Relaxed crystal structures

NiCN2 (Pnnm), relaxed in r2SCAN:
{"group": "Pnnm", "cell": {"a": 4.594, "b": 5.301, "c": 3.128}, "sites": [["Ni", "2a", 0, 0, 0], ["C", "2c", 0, 0.5, 0], ["N", "4g", 0.2218, 0.3713, 0]]}

NiSiN2 (I212121), relaxed in r2SCAN:
{"group": "I2_12_12_1", "cell": {"a": 4.334, "b": 4.54, "c": 8.092}, "sites": [["Ni", "4c", 0, 0.25, 0.108], ["Si", "4c", 0, 0.25, 0.6284], ["N", "4a", 0.7072, 0, 0.25], ["N", "4b", 0.25, 0.94, 0]]}

NiHfN2 (I41/amd), relaxed in r2SCAN:
{"group": "I4_1/amd", "origin": 1, "cell": {"a": 4.378, "c": 8.826}, "sites": [["Ni", "4a", 0, 0, 0], ["Hf", "4b", 0, 0, 0.5], ["N", "8e", 0, 0, 0.2539]]}

NiHfN2 (P4/mmm), relaxed in r2SCAN:
{"group": "P4/mmm", "cell": {"a": 3.124, "c": 4.31}, "sites": [["Ni", "1a", 0, 0, 0], ["Hf", "1d", 0.5, 0.5, 0.5], ["N", "1b", 0, 0, 0.5], ["N", "1c", 0.5, 0.5, 0]]}

NiTiN2 (I41/amd), relaxed in r2SCAN:
{"group": "I4_1/amd", "origin": 1, "cell": {"a": 4.175, "c": 8.418}, "sites": [["Ni", "4a", 0, 0, 0], ["Ti", "4b", 0, 0, 0.5], ["N", "8e", 0, 0, 0.2567]]}

MgNi2WN4 (I4/mmm), relaxed in r2SCAN:
{"group": "I4/mmm", "cell": {"a": 4.209, "c": 8.379}, "sites": [["W", "2a", 0, 0, 0], ["Mg", "2b", 0, 0, 0.5], ["Ni", "4d", 0, 0.5, 0.25], ["N", "4c", 0, 0.5, 0], ["N", "4e", 0, 0, 0.2393]]}

NiTiN2 (R-3m), relaxed in r2SCAN:
{"group": "R-3m", "cell": {"a": 3.009, "c": 14.167}, "sites": [["Ni", "3a", 0, 0, 0], ["Ti", "3b", 0, 0, 0.5], ["N", "6c", 0, 0, 0.246]]}
